Relaxed structures from a DFT study of P on As's site at the intrinsic stacking fault on (111) in InAs (F-43m)

They can include metastable forms, forms that only their symmetry keeps from distorting, and reference structures, such as a clean host or a free molecule. Many lattices were held, and may come from another functional. Learned potentials proposed many of the starting structures, and made any amorphous part.

A periodic cell with the fault and a point defect at one site (95 As, 96 In and 1 P atoms), relaxed in r2SCAN:
192
Lattice="13.0058 -7.5089 0 0 15.0178 0 0 0 28.3332" pbc="T T T"
As 6.506 -3.756 2.649
As 10.839 -3.754 2.647
As 0.001 0 2.647
As 4.336 0 2.647
As 8.671 0 2.644
As 2.168 3.754 2.647
As 6.5 3.753 2.649
As 10.838 3.755 2.647
As 0 7.512 2.648
As 4.336 7.509 2.644
As 8.671 7.509 2.647
As 2.168 11.264 2.647
In 8.674 -5.007 3.536
In 2.168 -1.251 3.533
In 6.504 -1.252 3.53
In 10.839 -1.25 3.53
In 0.001 2.503 3.533
In 4.333 2.502 3.536
In 8.67 2.503 3.53
In 2.168 6.258 3.53
In 6.503 6.257 3.53
In 10.839 6.258 3.532
In 0.001 10.015 3.536
In 4.337 10.012 3.53
As 8.677 -5.009 6.193
As 2.168 -1.251 6.189
As 6.505 -1.252 6.185
As 10.839 -1.249 6.185
As 0.001 2.503 6.189
As 4.33 2.5 6.193
As 8.669 2.502 6.185
As 2.168 6.259 6.185
As 6.502 6.256 6.185
As 10.839 6.258 6.189
As 0.001 10.018 6.193
As 4.337 10.011 6.185
In 10.845 -6.261 7.083
In 4.337 -2.503 7.069
In 8.673 -2.503 7.07
In 2.162 1.248 7.083
In 6.502 1.25 7.071
In 10.838 1.254 7.07
In 0.001 5.008 7.069
In 4.334 5.006 7.07
In 8.67 5.006 7.069
In 2.169 8.762 7.07
In 6.505 8.759 7.07
In 0.001 12.522 7.082
As 10.848 -6.263 9.74
As 4.336 -2.504 9.723
As 8.672 -2.503 9.725
As 2.158 1.246 9.74
As 6.502 1.25 9.725
As 10.837 1.253 9.725
As 0 5.007 9.723
As 4.333 5.006 9.725
As 8.67 5.005 9.722
As 2.168 8.761 9.725
As 6.504 8.758 9.725
As 0 12.526 9.74
In 6.505 -3.755 10.611
In 10.84 -3.755 10.613
In 4.335 -0.001 10.614
In 8.671 0 10.615
In 2.166 3.754 10.614
In 6.502 3.754 10.611
In 10.838 3.756 10.613
In 0 7.51 10.611
In 4.335 7.509 10.615
In 8.672 7.508 10.613
In 2.169 11.265 10.613
In 0.001 0 10.673
As 6.505 -3.757 13.273
As 10.847 -3.77 13.274
P 0 -0.001 13.277
As 4.318 -0.001 13.275
As 8.67 -0.001 13.277
As 2.158 3.739 13.275
As 6.5 3.752 13.273
As 10.846 3.769 13.275
As -0.001 7.511 13.273
As 4.335 7.508 13.277
As 8.688 7.508 13.275
As 2.159 11.277 13.275
In 10.885 -6.285 14.143
In 2.12 1.224 14.143
In 0 12.568 14.143
In 4.336 -2.505 14.158
In 8.678 -2.511 14.16
In 6.492 1.248 14.16
In 10.84 1.261 14.16
In -0.001 5.007 14.158
In 4.327 4.998 14.16
In 8.668 5.004 14.158
In 2.164 8.77 14.16
In 6.512 8.757 14.16
As 10.847 -6.263 16.809
As 4.338 -2.505 16.821
As 8.673 -2.505 16.822
As 2.159 1.246 16.81
As 6.501 1.25 16.822
As 10.839 1.253 16.822
As 0.001 5.008 16.821
As 4.334 5.004 16.822
As 8.669 5.004 16.821
As 2.168 8.762 16.822
As 6.505 8.759 16.822
As 0 12.524 16.809
In 6.505 -3.756 17.705
In 10.842 -3.76 17.698
In 0.001 -0.001 17.717
In 4.331 0 17.698
In 8.671 -0.001 17.704
In 2.166 3.749 17.698
In 6.502 3.753 17.705
In 10.842 3.758 17.698
In 0.001 7.51 17.705
In 4.336 7.509 17.704
In 8.676 7.509 17.698
In 2.166 11.268 17.698
As 6.504 -3.755 20.36
As 10.839 -3.758 20.354
As 0 -0.001 20.369
As 4.334 0 20.355
As 8.671 -0.001 20.359
As 2.168 3.751 20.355
As 6.503 3.754 20.36
As 10.84 3.755 20.354
As 0.001 7.508 20.36
As 4.336 7.508 20.358
As 8.673 7.509 20.354
As 2.166 11.264 20.354
In 8.672 -5.007 21.242
In 2.17 -1.253 21.245
In 6.502 -1.251 21.241
In 10.839 -1.255 21.241
In 0.001 2.504 21.245
In 4.335 2.502 21.243
In 8.673 2.503 21.241
In 2.169 6.255 21.241
In 6.505 6.258 21.241
In 10.837 6.256 21.245
In 0.001 10.012 21.243
In 4.334 10.012 21.241
As 8.671 -5.007 23.898
As 2.169 -1.252 23.901
As 6.503 -1.252 23.898
As 10.839 -1.253 23.897
As 0 2.503 23.901
As 4.336 2.502 23.899
As 8.671 2.503 23.897
As 2.168 6.256 23.897
As 6.504 6.257 23.897
As 10.838 6.256 23.901
As 0.001 10.012 23.898
As 4.335 10.012 23.897
In 10.839 -6.258 24.784
In 4.337 -2.504 24.785
In 8.671 -2.503 24.782
In 2.169 1.251 24.784
In 6.504 1.251 24.783
In 10.839 1.251 24.782
In 0.001 5.006 24.785
In 4.336 5.006 24.783
In 8.671 5.005 24.785
In 2.169 8.76 24.782
In 6.503 8.76 24.782
In 0.001 12.514 24.784
As 10.839 -6.258 27.44
As 4.337 -2.504 27.441
As 8.671 -2.503 27.438
As 2.168 1.251 27.44
As 6.503 1.251 27.438
As 10.839 1.252 27.438
As 0.001 5.007 27.441
As 4.336 5.006 27.438
As 8.67 5.005 27.441
As 2.168 8.761 27.438
As 6.504 8.76 27.438
As 0.001 12.515 27.44
In 6.505 -3.755 28.326
In 10.839 -3.754 28.324
In 0.001 0 28.325
In 4.336 0 28.325
In 8.671 0 28.322
In 2.169 3.754 28.325
In 6.502 3.754 28.326
In 10.839 3.754 28.325
In 0.001 7.511 28.326
In 4.336 7.509 28.322
In 8.671 7.509 28.324
In 2.169 11.263 28.325

A periodic cell with the fault and a point defect at one site (95 As, 96 In and 1 P atoms), relaxed in r2SCAN:
192
Lattice="13.0058 -7.5089 0 0 15.0178 0 0 0 28.3332" pbc="T T T"
As 6.504 -3.755 2.647
As 10.839 -3.755 2.643
As 0.001 -0.001 2.646
As 4.336 -0.001 2.645
As 8.672 -0.001 2.646
As 2.169 3.754 2.645
As 6.504 3.754 2.644
As 10.839 3.753 2.645
As 0.001 7.509 2.647
As 4.336 7.509 2.646
As 8.671 7.508 2.645
As 2.169 11.262 2.643
In 8.673 -5.007 3.53
In 2.169 -1.253 3.529
In 6.504 -1.252 3.531
In 10.84 -1.253 3.531
In 0.001 2.503 3.529
In 4.337 2.503 3.53
In 8.671 2.502 3.531
In 2.169 6.257 3.531
In 6.504 6.257 3.531
In 10.839 6.257 3.53
In 0.001 10.012 3.53
In 4.336 10.012 3.531
As 8.672 -5.007 6.186
As 2.168 -1.252 6.185
As 6.504 -1.252 6.186
As 10.841 -1.253 6.187
As 0 2.503 6.185
As 4.337 2.503 6.186
As 8.67 2.502 6.187
As 2.168 6.257 6.186
As 6.502 6.256 6.187
As 10.839 6.257 6.185
As 0 10.013 6.186
As 4.336 10.014 6.187
In 10.84 -6.259 7.073
In 4.336 -2.501 7.073
In 8.672 -2.503 7.07
In 6.502 1.25 7.073
In 2.169 1.252 7.067
In 10.839 1.251 7.069
In 0.003 5.005 7.073
In 4.334 5.005 7.073
In 8.671 5.006 7.069
In 2.169 8.761 7.07
In 6.504 8.76 7.069
In 0 12.516 7.073
As 10.842 -6.259 9.728
As 4.335 -2.498 9.729
As 8.67 -2.502 9.724
As 2.168 1.252 9.722
As 6.499 1.25 9.729
As 10.838 1.252 9.724
As 0.004 5.004 9.729
As 4.332 5.004 9.729
As 8.671 5.007 9.723
As 2.167 8.761 9.724
As 6.503 8.761 9.724
As 0 12.519 9.728
In 6.502 -3.753 10.614
In 10.838 -3.754 10.612
In 0.006 0.004 10.624
In 4.33 0.004 10.625
In 8.67 0.001 10.613
In 2.168 3.748 10.625
In 6.503 3.755 10.613
In 10.839 3.755 10.613
In 0 7.509 10.614
In 4.336 7.509 10.613
In 8.671 7.51 10.613
In 2.168 11.264 10.612
As 6.501 -3.754 13.276
As 10.836 -3.754 13.274
As 0.009 0.006 13.29
As 4.325 0.006 13.29
As 8.669 0.001 13.275
As 13.004 -0.001 13.276
As 2.167 3.744 13.29
As 6.503 3.756 13.274
As 10.838 3.755 13.275
As 4.334 7.508 13.275
As 8.67 7.51 13.275
As 2.167 11.263 13.273
In 10.837 -6.256 14.163
In 8.668 -2.502 14.162
In 13.004 -2.504 14.163
In 2.166 1.252 14.221
In 6.501 1.253 14.164
In 10.837 1.252 14.164
In 4.334 5.005 14.163
In 8.67 5.007 14.162
In 2.166 8.76 14.162
In 6.501 8.761 14.164
In 0 12.515 14.163
In 4.332 12.515 14.163
As 10.854 -6.256 16.824
As 4.326 -2.488 16.825
As 8.668 -2.501 16.824
P 2.166 1.252 16.825
As 6.486 1.253 16.825
As 10.837 1.252 16.826
As 0.008 4.992 16.825
As 4.326 4.992 16.825
As 8.673 5.009 16.824
As 2.167 8.759 16.824
As 6.502 8.761 16.826
As 0.008 12.53 16.824
In 10.837 -3.753 17.705
In 6.495 -3.747 17.705
In 0.046 0.028 17.686
In 4.288 0.028 17.686
In 8.66 0.004 17.705
In 2.167 3.701 17.686
In 6.504 3.757 17.705
In 10.846 3.762 17.705
In 0.001 7.5 17.705
In 4.332 7.5 17.705
In 8.679 7.514 17.705
In 2.167 11.263 17.705
As 0.009 0.005 20.345
As 4.327 0.005 20.344
As 2.168 3.745 20.344
As 6.501 -3.754 20.36
As 10.839 -3.755 20.36
As 8.669 0.002 20.359
As 6.502 3.754 20.36
As 10.84 3.755 20.359
As -0.001 7.508 20.36
As 4.335 7.507 20.359
As 8.671 7.511 20.359
As 2.167 11.264 20.36
In 8.671 -5.004 21.244
In 10.836 -1.252 21.243
In 2.168 -1.249 21.243
In 6.496 -1.247 21.233
In 0.002 2.503 21.243
In 4.333 2.502 21.244
In 8.671 2.505 21.243
In 2.167 6.25 21.233
In 6.504 6.257 21.243
In 10.845 6.262 21.231
In 0.001 10.012 21.243
In 4.334 10.011 21.243
As 8.67 -5.006 23.899
As 2.168 -1.252 23.899
As 6.5 -1.25 23.891
As 10.838 -1.252 23.899
As 0.001 2.502 23.899
As 4.336 2.502 23.899
As 8.672 2.503 23.899
As 2.168 6.253 23.891
As 6.504 6.257 23.899
As 10.842 6.259 23.89
As 0.001 10.01 23.899
As 4.335 10.01 23.899
In 10.838 -6.258 24.782
In 4.336 -2.503 24.782
In 8.668 -2.501 24.78
In 2.169 1.251 24.784
In 6.504 1.251 24.782
In 10.839 1.251 24.784
In 0.001 5.005 24.782
In 4.336 5.006 24.782
In 8.675 5.008 24.779
In 2.168 8.756 24.78
In 6.504 8.76 24.784
In 0 12.514 24.782
As 10.839 -6.259 27.437
As 4.337 -2.504 27.438
As 8.67 -2.503 27.436
As 2.169 1.251 27.439
As 6.504 1.251 27.438
As 10.839 1.25 27.439
As 0.001 5.005 27.438
As 4.336 5.005 27.438
As 8.673 5.006 27.436
As 2.169 8.757 27.436
As 6.504 8.76 27.439
As 0.001 12.514 27.437
In 6.504 -3.755 28.324
In 10.838 -3.755 28.32
In 0.001 -0.001 28.323
In 4.337 -0.001 28.323
In 8.672 -0.001 28.324
In 2.169 3.754 28.323
In 6.505 3.754 28.321
In 10.839 3.754 28.323
In 0.001 7.508 28.324
In 4.337 7.508 28.324
In 8.672 7.508 28.323
In 2.169 11.261 28.32

A periodic cell with the fault and a point defect at one site (95 As, 96 In and 1 P atoms), relaxed in r2SCAN:
192
Lattice="13.0058 -7.5089 0 0 15.0178 0 0 0 28.3332" pbc="T T T"
In 10.84 -3.755 -0.003
In 6.5 3.754 -0.002
In 2.167 11.267 -0.003
As 13.004 -7.509 2.65
As 6.502 -3.755 2.647
As 4.334 0 2.649
As 8.67 -0.001 2.646
As 13.004 0.001 2.647
As 2.166 3.754 2.649
As 10.835 3.754 2.646
As 4.333 7.51 2.646
As 8.668 7.508 2.646
As 10.842 -3.758 2.654
As 6.496 3.752 2.654
As 2.166 11.27 2.654
In 8.67 -5.007 3.531
In 6.502 -1.252 3.531
In 10.838 -1.252 3.531
In 2.167 -1.244 3.543
In 0.005 2.499 3.543
In 4.328 2.5 3.542
In 8.669 2.502 3.531
In 13.004 2.505 3.531
In 2.166 6.258 3.532
In 6.5 6.258 3.531
In 10.836 6.257 3.532
In 4.334 10.013 3.531
As 6.5 -1.251 6.186
As 10.837 -1.251 6.187
As 2.166 -1.239 6.201
As 0.009 2.496 6.201
As 4.324 2.497 6.201
As 8.669 2.502 6.187
As 13.003 2.503 6.187
As 2.166 6.255 6.186
As 6.501 6.257 6.187
As 10.838 6.258 6.186
As 4.334 10.012 6.187
As 8.669 10.011 6.187
In 10.838 -6.256 7.07
In 8.668 -2.503 7.067
In 13.004 -2.505 7.071
In 2.168 1.252 7.13
In 6.501 1.253 7.07
In 10.836 1.252 7.073
In 4.335 5.004 7.07
In 8.671 5.007 7.067
In 2.166 8.759 7.067
In 6.501 8.76 7.073
In 0.001 12.515 7.07
In 4.332 12.515 7.071
As 10.854 -6.259 9.724
As 4.327 -2.489 9.724
As 8.668 -2.502 9.721
P 2.167 1.251 9.726
As 6.486 1.25 9.724
As 10.837 1.251 9.727
As 0.009 4.992 9.724
As 4.326 4.991 9.724
As 8.672 5.007 9.722
As 2.167 8.757 9.721
As 6.502 8.759 9.727
As 0.007 12.529 9.724
In 10.837 -3.754 10.607
In 6.496 -3.748 10.611
In 0.047 0.027 10.593
In 4.289 0.027 10.593
In 8.66 0.002 10.61
In 2.168 3.701 10.593
In 6.503 3.755 10.607
In 10.845 3.761 10.61
In 0.002 7.5 10.611
In 4.332 7.499 10.61
In 8.68 7.511 10.61
In 2.167 11.262 10.607
As 6.502 -3.754 13.273
As 10.837 -3.754 13.269
As 0.01 0.005 13.259
As 4.327 0.005 13.259
As 8.669 0.001 13.272
As 2.168 3.744 13.259
As 6.505 3.755 13.27
As 10.841 3.755 13.272
As 0 7.507 13.273
As 4.336 7.506 13.272
As 8.673 7.509 13.272
As 2.168 11.261 13.269
In 10.844 -6.258 14.153
In 4.333 -2.499 14.153
In 8.67 -2.503 14.16
In 2.168 1.251 14.172
In 6.498 1.25 14.153
In 10.838 1.251 14.159
In 0.003 5.001 14.153
In 4.332 5.001 14.153
In 8.672 5.006 14.16
In 2.168 8.759 14.16
In 6.503 8.759 14.159
In 0.003 12.519 14.153
As 10.842 -6.258 16.817
As 4.337 -2.5 16.817
As 8.673 -2.503 16.822
As 2.17 1.252 16.832
As 6.503 1.251 16.817
As 10.84 1.252 16.822
As 0.004 5.005 16.817
As 4.336 5.005 16.818
As 8.672 5.006 16.822
As 2.17 8.761 16.822
As 6.505 8.76 16.822
As 0.002 12.517 16.817
In 6.504 -3.753 17.703
In 10.843 -3.755 17.702
In 0.001 0 17.708
In 4.339 0 17.709
In 8.672 0.001 17.704
In 2.17 3.757 17.709
In 6.504 3.754 17.702
In 10.842 3.756 17.704
In 0.003 7.508 17.703
In 4.338 7.508 17.704
In 8.674 7.51 17.704
In 2.17 11.266 17.702
As 6.504 -3.754 20.359
As 10.84 -3.754 20.357
As 0.001 0 20.363
As 4.338 0 20.363
As 8.672 0.001 20.359
As 2.169 3.756 20.363
As 6.504 3.755 20.358
As 10.84 3.755 20.359
As 0.002 7.509 20.359
As 4.337 7.509 20.359
As 8.673 7.509 20.359
As 2.17 11.264 20.358
In 8.673 -5.005 21.243
In 2.17 -1.252 21.245
In 6.506 -1.251 21.246
In 10.84 -1.251 21.243
In 0.001 2.504 21.245
In 4.338 2.504 21.245
In 8.673 2.504 21.243
In 2.17 6.259 21.246
In 6.505 6.258 21.243
In 10.839 6.257 21.247
In 0.002 10.013 21.243
In 4.337 10.012 21.243
As 8.672 -5.005 23.899
As 2.168 -1.251 23.901
As 6.505 -1.252 23.902
As 10.839 -1.251 23.899
As 0 2.503 23.901
As 4.336 2.504 23.901
As 8.671 2.504 23.9
As 2.168 6.259 23.902
As 6.503 6.258 23.9
As 10.838 6.257 23.903
As 0.001 10.013 23.899
As 4.336 10.013 23.899
In 10.839 -6.257 24.786
In 4.336 -2.502 24.786
In 8.673 -2.503 24.787
In 2.169 1.252 24.785
In 6.504 1.252 24.786
In 10.839 1.252 24.783
In 0.001 5.006 24.786
In 4.336 5.007 24.786
In 8.67 5.006 24.787
In 2.169 8.763 24.787
In 6.504 8.761 24.784
In 0.001 12.515 24.786
As 10.838 -6.257 27.442
As 4.335 -2.502 27.442
As 8.673 -2.504 27.442
As 2.167 1.252 27.441
As 6.502 1.252 27.442
As 10.838 1.252 27.439
As 0 5.006 27.442
As 4.334 5.006 27.442
As 8.667 5.005 27.443
As 2.167 8.764 27.443
As 6.502 8.761 27.439
As -0.001 12.516 27.442
In 6.503 -3.754 28.325
In 0 0.001 28.326
In 4.334 0.001 28.326
In 8.671 0 28.324
In 2.167 3.755 28.326
In 10.837 3.755 28.324
In 0 7.51 28.325
In 4.334 7.51 28.324
In 8.669 7.509 28.325

A periodic cell with the fault and a point defect at one site (95 As, 96 In and 1 P atoms), relaxed in r2SCAN:
192
Lattice="13.0058 -7.5089 0 0 15.0178 0 0 0 28.3332" pbc="T T T"
In 13.004 -7.506 0.049
P 13.003 -7.508 2.646
As 6.499 -3.752 2.646
As 10.845 -3.768 2.647
As 4.316 0 2.647
As 8.668 0.001 2.648
As 13.003 -0.001 2.646
As 2.156 3.742 2.647
As 6.502 3.756 2.646
As 10.843 3.77 2.647
As 4.333 7.51 2.649
As 8.685 7.509 2.647
As 2.158 11.279 2.647
In 13.004 -5.059 3.509
In 8.668 -5.005 3.527
In 10.838 -1.26 3.528
In 2.119 -1.224 3.51
In 6.491 -1.247 3.528
In 4.333 2.504 3.527
In 8.676 2.511 3.528
In 13.003 2.504 3.527
In 2.163 6.249 3.528
In 6.51 6.261 3.528
In 10.883 6.285 3.51
In 4.326 10.019 3.528
As 8.671 -5.007 6.183
As 6.501 -1.251 6.183
As 10.837 -1.255 6.183
As -0.001 2.492 6.168
As 4.334 2.501 6.183
As 8.672 2.502 6.183
As 2.168 6.254 6.183
As 6.504 6.258 6.183
As 10.847 6.262 6.169
As 0 10.012 6.183
As 4.333 10.011 6.183
As 2.158 13.77 6.169
In 10.839 -6.259 7.067
In 4.328 -2.5 7.056
In 8.669 -2.505 7.066
In 2.166 1.25 7.067
In 10.839 1.25 7.066
In 6.503 1.252 7.066
In 0 4.997 7.056
In 4.337 5.004 7.066
In 8.677 5.009 7.056
In 2.166 8.758 7.066
In 6.503 8.761 7.066
In 0 12.515 7.067
As 10.84 -6.26 9.721
As 4.333 -2.503 9.713
As 8.672 -2.505 9.721
As 2.169 1.249 9.721
As 6.505 1.25 9.721
As 10.84 1.248 9.721
As 0.002 5 9.713
As 4.338 5.004 9.721
As 8.676 5.006 9.713
As 2.169 8.757 9.721
As 6.504 8.759 9.721
As 0.002 12.513 9.721
In 6.502 -3.755 10.606
In 10.84 -3.756 10.609
In 0.002 -0.002 10.611
In 4.337 -0.002 10.609
In 8.673 -0.002 10.61
In 2.169 3.753 10.609
In 6.508 3.754 10.606
In 10.84 3.752 10.609
In 0.002 7.503 10.606
In 4.337 7.507 10.61
In 8.672 7.507 10.609
In 2.17 11.261 10.609
As 6.504 -3.755 13.27
As 10.841 -3.756 13.272
As 0.003 -0.001 13.274
As 4.338 -0.002 13.272
As 8.673 -0.001 13.272
As 2.17 3.753 13.272
As 6.506 3.753 13.27
As 10.84 3.753 13.272
As 0.003 7.506 13.27
As 4.338 7.507 13.273
As 8.673 7.507 13.272
As 2.171 11.262 13.272
In 10.84 -6.259 14.161
In 4.337 -2.505 14.162
In 8.672 -2.505 14.16
In 10.841 1.25 14.16
In 2.17 1.25 14.161
In 6.505 1.25 14.16
In 0.002 5.004 14.162
In 4.338 5.004 14.16
In 8.673 5.004 14.162
In 2.169 8.759 14.16
In 6.505 8.759 14.16
In 0.002 12.513 14.161
As 10.841 -6.256 16.823
As 4.338 -2.502 16.825
As 8.673 -2.502 16.823
As 2.17 1.253 16.823
As 6.505 1.253 16.823
As 10.841 1.253 16.823
As 0.003 5.008 16.825
As 4.338 5.007 16.823
As 8.673 5.007 16.825
As 2.17 8.762 16.823
As 6.506 8.761 16.823
As 0.002 12.516 16.823
In 6.507 -3.754 17.709
In 10.841 -3.753 17.708
In 0.003 0.001 17.707
In 4.338 0.001 17.708
In 8.673 0.001 17.706
In 2.17 3.756 17.708
In 6.505 3.755 17.709
In 10.841 3.756 17.708
In 0.003 7.511 17.709
In 4.338 7.51 17.706
In 8.673 7.51 17.708
In 2.17 11.264 17.708
As 6.506 -3.753 20.364
As 10.839 -3.752 20.363
As 0 0.003 20.362
As 4.335 0.003 20.363
As 8.671 0.003 20.361
As 2.168 3.757 20.363
As 6.501 3.756 20.364
As 10.839 3.758 20.363
As 0 7.514 20.364
As 4.336 7.512 20.361
As 8.671 7.512 20.363
As 2.168 11.266 20.363
In 2.168 -1.248 21.247
In 6.504 -1.249 21.246
In 10.839 -1.248 21.246
In 0.001 2.506 21.247
In 8.671 2.506 21.246
In 2.168 6.261 21.246
In 6.503 6.26 21.246
In 10.839 6.261 21.247
In 4.336 10.015 21.246
In 8.674 -5.004 21.251
In 4.334 2.505 21.251
In 0.001 10.018 21.251
As 8.675 -5.006 23.908
As 13.004 -5.002 23.904
As 2.166 -1.248 23.904
As 6.502 -1.249 23.902
As 10.837 -1.247 23.902
As 4.328 2.503 23.908
As 8.668 2.506 23.902
As 13.004 2.513 23.908
As 2.166 6.262 23.902
As 6.501 6.26 23.902
As 10.837 6.261 23.904
As 4.335 10.015 23.902
In 10.843 -6.257 24.797
In 4.335 -2.5 24.787
In 8.67 -2.5 24.786
In 2.16 1.251 24.797
In 6.5 1.254 24.786
In 10.837 1.257 24.786
In -0.001 5.011 24.787
In 4.333 5.009 24.786
In 8.669 5.009 24.787
In 2.167 8.766 24.786
In 6.503 8.763 24.786
In -0.001 12.526 24.797
As 4.331 -2.5 27.442
As 8.668 -2.5 27.442
As 13.003 -2.501 27.442
As 6.5 1.254 27.441
As 10.835 1.255 27.442
As 4.332 5.009 27.442
As 8.669 5.009 27.442
As 2.165 8.764 27.442
As 6.501 8.763 27.442
As 10.846 -6.26 27.455
As 2.155 1.248 27.455
As 13.003 5.02 27.455
In 6.499 -3.751 28.324
In 10.835 -3.753 28.326
In 4.332 0.005 28.326
In 8.668 0.003 28.327
In 13.003 0.002 28.324
In 2.166 3.756 28.326
In 6.501 3.757 28.324
In 10.838 3.757 28.326
In 4.333 7.512 28.327
In 8.669 7.513 28.326
In 2.163 11.266 28.326

A periodic cell with the fault and a point defect at one site (95 As, 96 In and 1 P atoms), relaxed in r2SCAN:
192
Lattice="13.0058 -7.5089 0 0 15.0178 0 0 0 28.3332" pbc="T T T"
As 6.501 -3.754 2.644
As 10.839 -3.754 2.643
As 0.009 0.006 2.629
As 4.327 0.005 2.629
As 8.67 0.002 2.643
As 2.168 3.745 2.63
As 6.502 3.754 2.645
As 10.84 3.755 2.643
As 0 7.508 2.644
As 4.336 7.507 2.644
As 8.672 7.511 2.643
As 2.168 11.265 2.643
In 8.671 -5.004 3.528
In 10.837 -1.252 3.528
In 2.168 -1.249 3.528
In 6.497 -1.247 3.517
In 0.002 2.503 3.528
In 4.334 2.502 3.529
In 8.671 2.505 3.528
In 2.168 6.25 3.517
In 6.505 6.257 3.528
In 10.845 6.262 3.516
In 0.002 10.012 3.528
In 4.334 10.011 3.528
As 8.67 -5.004 6.183
As 2.168 -1.25 6.183
As 10.838 -1.25 6.183
As 6.5 -1.249 6.175
As 0.001 2.504 6.183
As 4.336 2.504 6.184
As 8.672 2.505 6.183
As 2.168 6.255 6.175
As 6.504 6.259 6.184
As 10.842 6.261 6.174
As 0.001 10.012 6.183
As 4.335 10.012 6.183
In 10.838 -6.256 7.066
In 4.336 -2.502 7.066
In 8.668 -2.5 7.064
In 2.168 1.253 7.068
In 6.504 1.252 7.066
In 10.839 1.253 7.068
In 0.001 5.007 7.066
In 4.336 5.008 7.066
In 8.675 5.009 7.064
In 2.168 8.758 7.064
In 6.504 8.762 7.068
In 0 12.516 7.066
As 10.838 -6.257 9.721
As 4.336 -2.502 9.721
As 8.67 -2.501 9.719
As 2.168 1.253 9.722
As 6.503 1.252 9.721
As 10.838 1.253 9.723
As 0 5.008 9.721
As 4.335 5.008 9.721
As 8.672 5.008 9.719
As 2.168 8.76 9.719
As 6.503 8.762 9.723
As 0 12.516 9.721
In 6.504 -3.753 10.612
In 10.838 -3.753 10.608
In 0 0.001 10.611
In 4.336 0.001 10.611
In 8.671 0.001 10.612
In 2.168 3.756 10.611
In 6.504 3.756 10.609
In 10.839 3.756 10.611
In 0.001 7.51 10.612
In 4.335 7.51 10.612
In 8.671 7.51 10.611
In 2.168 11.264 10.609
As 6.503 -3.753 13.275
As 10.838 -3.754 13.271
As 0 0.001 13.274
As 4.335 0.001 13.273
As 8.67 0 13.274
As 2.167 3.755 13.273
As 6.503 3.755 13.272
As 10.838 3.756 13.274
As 0 7.51 13.275
As 4.334 7.51 13.274
As 8.67 7.509 13.274
As 2.167 11.264 13.272
In 10.837 -6.256 14.162
In 4.334 -2.503 14.162
In 8.671 -2.503 14.164
In 2.167 1.252 14.161
In 6.502 1.252 14.162
In 10.837 1.252 14.161
In -0.001 5.006 14.162
In 4.335 5.006 14.162
In 8.669 5.006 14.164
In 2.167 8.762 14.164
In 6.502 8.761 14.162
In 0 12.515 14.162
As 10.838 -6.257 16.825
As 4.335 -2.502 16.825
As 8.673 -2.504 16.827
As 2.168 1.252 16.824
As 6.503 1.252 16.825
As 10.838 1.252 16.824
As 0 5.006 16.825
As 4.335 5.006 16.825
As 8.668 5.005 16.827
As 2.168 8.764 16.827
As 6.503 8.761 16.824
As 0 12.515 16.825
In 6.504 -3.754 17.708
In 10.841 -3.755 17.713
In 0.001 0.001 17.709
In 4.335 0.001 17.709
In 8.671 0 17.708
In 2.168 3.755 17.709
In 6.501 3.754 17.713
In 10.838 3.755 17.708
In 0.001 7.51 17.708
In 4.335 7.51 17.708
In 8.671 7.509 17.708
In 2.168 11.267 17.713
As 6.504 -3.755 20.363
As 10.844 -3.758 20.369
As 0 0 20.364
As 4.336 0 20.364
As 8.671 -0.001 20.362
As 2.168 3.754 20.364
As 6.497 3.751 20.369
As 10.837 3.754 20.362
As 0 7.51 20.362
As 4.335 7.509 20.362
As 8.67 7.508 20.362
As 2.168 11.269 20.369
In 8.672 -5.007 21.247
In 6.504 -1.252 21.248
In 10.839 -1.252 21.247
In 8.67 2.502 21.247
In 2.168 6.258 21.248
In 6.502 6.257 21.247
In 10.838 6.257 21.247
In 0 10.013 21.247
In 4.336 10.013 21.247
In 2.168 -1.244 21.257
In 0.007 2.499 21.257
In 4.329 2.499 21.257
As 8.67 -5.007 23.902
As 6.502 -1.251 23.902
As 10.839 -1.252 23.902
As 2.168 -1.24 23.916
As 0.01 2.496 23.915
As 4.326 2.497 23.916
As 8.67 2.502 23.902
As 2.168 6.255 23.902
As 6.503 6.257 23.902
As 10.839 6.258 23.902
As 0 10.012 23.902
As 4.336 10.011 23.902
In 10.839 -6.256 24.786
In 4.333 -2.503 24.786
In 8.67 -2.503 24.784
In 2.169 1.251 24.844
In 6.502 1.253 24.787
In 10.838 1.251 24.788
In -0.001 5.004 24.786
In 4.336 5.004 24.787
In 8.672 5.006 24.785
In 2.168 8.759 24.784
In 6.503 8.759 24.788
In 0.002 12.514 24.786
As 10.855 -6.258 27.44
As 4.327 -2.488 27.44
As 8.668 -2.502 27.439
P 2.167 1.251 27.44
As 6.486 1.251 27.441
As 10.838 1.251 27.443
As 0.009 4.992 27.441
As 4.326 4.991 27.441
As 8.672 5.007 27.44
As 2.168 8.757 27.44
As 6.503 8.76 27.443
As 0.008 12.529 27.44
In 10.838 -3.754 28.321
In 6.496 -3.748 28.322
In 0.047 0.027 28.303
In 4.289 0.027 28.304
In 8.661 0.003 28.322
In 2.168 3.7 28.304
In 6.504 3.754 28.322
In 10.846 3.761 28.322
In 0.002 7.499 28.322
In 4.333 7.499 28.322
In 8.68 7.512 28.322
In 2.168 11.262 28.321
